Relaxed structures from a DFT study of AlMe3 adsorbed on bare β-Si3N4(0001)

They can include metastable forms and reference structures, such as a clean host or a free molecule. Learned potentials proposed many of the starting structures, and made any amorphous part.

A slab (AlC3H27N60Si45), relaxed in r2SCAN+rVV10 with the first 60 atoms held:
136
Lattice="13.1581 0 0 -6.5791 11.3953 0 0 0 28" pbc="T T F"
H 10.907 0.976 5
H 6.859 1.361 5
H 1.971 1.461 5
H 4.328 4.775 5
H 0.28 5.159 5
H 8.55 5.26 5
H -2.251 8.573 5
H 6.859 8.957 5
H 1.971 9.058 5
H 4.546 1.866 5.36
H -0.657 2.727 5.36
H 9.268 3.005 5.359
H -2.033 5.664 5.36
H 5.922 6.525 5.36
H 2.689 6.803 5.359
H 4.546 9.463 5.36
H -0.657 10.323 5.36
H -3.89 10.602 5.359
N 8.772 0 6.197
Si 10.487 0.212 6.197
Si 7.731 1.379 6.197
Si 1.52 2.207 6.197
N -0.203 2.392 6.197
N 4.609 2.426 6.197
N 8.752 2.779 6.197
N 2.193 3.798 6.197
Si 3.908 4.011 6.197
Si 1.152 5.177 6.197
Si 8.099 6.006 6.197
N -1.97 6.225 6.197
N 6.376 6.191 6.197
N 2.173 6.577 6.197
N -4.386 7.597 6.197
Si -2.672 7.809 6.197
Si 7.731 8.975 6.197
Si 1.52 9.804 6.197
N -0.203 9.989 6.197
N 4.609 10.023 6.197
N -4.406 10.375 6.197
N 4.386 0 7.649
N 10.985 1.02 7.649
N 1.97 1.372 7.649
N 6.782 1.406 7.649
Si 5.059 1.591 7.649
Si -1.152 2.42 7.649
Si 9.251 3.586 7.649
N -2.193 3.799 7.649
N 4.406 4.818 7.649
N 0.203 5.205 7.649
N 8.549 5.171 7.649
Si -1.52 5.389 7.649
Si 5.427 6.218 7.649
Si 2.672 7.384 7.649
N 4.386 7.597 7.649
N -2.173 8.617 7.649
N 1.97 8.969 7.649
N 6.782 9.003 7.649
Si 5.059 9.188 7.649
Si -1.152 10.017 7.649
Si -3.908 11.183 7.649
N 8.768 -0.001 9.113
Si 10.498 0.192 9.071
Si 7.741 1.403 9.072
Si 1.494 2.196 9.116
N -0.23 2.36 9.114
N 4.653 2.414 9.114
N 8.733 2.82 9.112
N 2.204 3.798 9.144
Si 3.933 3.986 9.106
Si 1.176 5.191 9.056
Si 8.074 6.008 9.066
N -1.937 6.211 9.111
N 6.356 6.176 9.107
N 2.164 6.618 9.114
N -4.383 7.597 9.126
Si -2.652 7.78 9.07
Si 7.747 8.998 9.066
Si 1.49 9.806 9.07
N -0.23 9.945 9.113
N 4.657 10.02 9.114
N -4.413 10.401 9.104
N 10.882 1.045 10.533
N 6.807 1.318 10.541
N 0.22 5.128 10.505
N 8.607 5.232 10.534
N -2.241 8.612 10.546
N 6.817 8.922 10.543
N 2.026 9.044 10.546
N 2.006 1.402 10.574
Si 5.058 1.573 10.633
Si 9.256 3.6 10.631
N 10.964 3.791 10.593
N 4.369 4.84 10.566
Si -1.504 5.364 10.624
Si 5.414 6.23 10.612
Si 2.67 7.414 10.634
N 4.386 7.613 10.602
Si 5.081 9.193 10.638
Si -1.165 9.995 10.634
Si -3.898 11.2 10.605
N -2.187 11.375 10.583
Si -1.15 2.405 10.65
Si 1.369 5.256 11.717
Si 10.463 0 11.791
Si 7.944 1.475 11.784
Si 7.942 6.147 11.78
Si -2.68 7.557 11.792
Si -5.189 9.021 11.774
Si 1.338 9.971 11.786
Si 1.361 2.144 12.004
N -0.259 2.287 12.043
N 4.655 2.402 12.02
N 8.734 2.843 12.044
Si 4.054 3.91 11.969
N -1.92 6.174 12.046
N 6.36 6.221 12.023
N 2.164 6.613 12.028
N -0.242 9.969 12.046
N 4.654 10.012 12.045
N -4.347 10.359 12.013
N 2.143 3.806 12.227
N 8.777 0.015 12.259
N -4.36 7.575 12.267
H 2.169 0.369 13.219
H 5.262 5.221 13.279
C 2.097 1.403 13.651
C 4.388 4.667 13.714
H 3.165 1.442 13.958
Al 2.587 3.455 14.006
H 3.801 5.491 14.132
H 1.415 1.306 14.499
H 4.884 4.059 14.482
C 1.881 3.939 15.728
H 0.838 3.624 15.808
H 1.923 5.016 15.898
H 2.431 3.458 16.541

A slab (AlC3H27N60Si45), relaxed in r2SCAN+rVV10 with the first 60 atoms held:
136
Lattice="13.1581 0 0 -6.5791 11.3953 0 0 0 28" pbc="T T F"
H 10.907 0.976 5
H 6.859 1.361 5
H 1.971 1.461 5
H 4.328 4.775 5
H 0.28 5.159 5
H 8.55 5.26 5
H -2.251 8.573 5
H 6.859 8.957 5
H 1.971 9.058 5
H 4.546 1.866 5.36
H -0.657 2.727 5.36
H 9.268 3.005 5.359
H -2.033 5.664 5.36
H 5.922 6.525 5.36
H 2.689 6.803 5.359
H 4.546 9.463 5.36
H -0.657 10.323 5.36
H -3.89 10.602 5.359
N 8.772 0 6.197
Si 10.487 0.212 6.197
Si 7.731 1.379 6.197
Si 1.52 2.207 6.197
N -0.203 2.392 6.197
N 4.609 2.426 6.197
N 8.752 2.779 6.197
N 2.193 3.798 6.197
Si 3.908 4.011 6.197
Si 1.152 5.177 6.197
Si 8.099 6.006 6.197
N -1.97 6.225 6.197
N 6.376 6.191 6.197
N 2.173 6.577 6.197
N -4.386 7.597 6.197
Si -2.672 7.809 6.197
Si 7.731 8.975 6.197
Si 1.52 9.804 6.197
N -0.203 9.989 6.197
N 4.609 10.023 6.197
N -4.406 10.375 6.197
N 4.386 0 7.649
N 10.985 1.02 7.649
N 1.97 1.372 7.649
N 6.782 1.406 7.649
Si 5.059 1.591 7.649
Si -1.152 2.42 7.649
Si 9.251 3.586 7.649
N -2.193 3.799 7.649
N 4.406 4.818 7.649
N 0.203 5.205 7.649
N 8.549 5.171 7.649
Si -1.52 5.389 7.649
Si 5.427 6.218 7.649
Si 2.672 7.384 7.649
N 4.386 7.597 7.649
N -2.173 8.617 7.649
N 1.97 8.969 7.649
N 6.782 9.003 7.649
Si 5.059 9.188 7.649
Si -1.152 10.017 7.649
Si -3.908 11.183 7.649
N 8.752 0.013 9.101
Si 10.476 0.216 9.101
Si 7.733 1.411 9.074
Si 1.528 2.215 9.101
N -0.208 2.359 9.104
N 4.65 2.414 9.115
N 8.742 2.82 9.114
N 2.214 3.809 9.101
Si 3.935 3.993 9.074
Si 1.18 5.195 9.062
Si 8.069 5.991 9.074
N -1.921 6.212 9.119
N 6.344 6.161 9.115
N 2.16 6.626 9.119
N 8.77 7.574 9.101
Si -2.671 7.776 9.062
Si 7.733 8.964 9.101
Si 1.49 9.82 9.062
N -0.239 9.953 9.119
N 4.64 10.036 9.104
N -4.433 10.396 9.104
N 10.837 1.098 10.539
N 6.77 1.303 10.533
N 2.112 1.461 10.539
N 4.322 4.881 10.533
N 0.245 5.087 10.53
N 8.645 5.212 10.533
N -2.297 8.64 10.53
N 6.788 8.836 10.539
N 2.051 9.065 10.53
Si 5.037 1.574 10.644
Si -1.146 2.375 10.593
Si 9.276 3.575 10.644
Si -1.472 5.38 10.639
Si 5.424 6.246 10.644
Si 2.656 7.431 10.639
Si 5.095 9.215 10.593
Si -1.184 9.98 10.639
Si -3.949 11.2 10.592
N -2.142 3.782 10.679
N 4.375 7.649 10.679
N -2.233 11.359 10.679
Si 7.915 1.422 11.773
Si 3.853 3.83 11.773
Si 1.386 5.296 11.758
Si 7.969 6.143 11.773
Si -2.685 7.547 11.758
Si 1.299 9.948 11.758
Al 0 0 11.86
N -0.1 1.87 11.888
N 5.009 10.373 11.888
N -4.909 10.547 11.888
N 4.631 2.451 12.018
N 8.72 2.785 12.018
N -1.849 6.213 12.044
N 6.386 6.159 12.018
N 2.123 6.687 12.044
N -0.274 9.89 12.044
Si 10.478 0.293 12.078
Si 1.593 2.174 12.078
Si 7.666 8.928 12.078
N 2.177 3.857 12.199
N -4.327 7.581 12.199
N 2.15 11.352 12.199
H 3.114 0.893 13.578
H 10.83 2.249 13.578
H 5.799 8.248 13.579
C 10.837 1.167 13.685
C 2.172 1.426 13.685
C 6.729 8.801 13.685
H 1.446 0.744 14.132
H 11.791 0.877 14.132
H 6.496 9.772 14.13
H 10.045 0.891 14.386
H 2.329 2.251 14.386
H 7.368 8.259 14.387
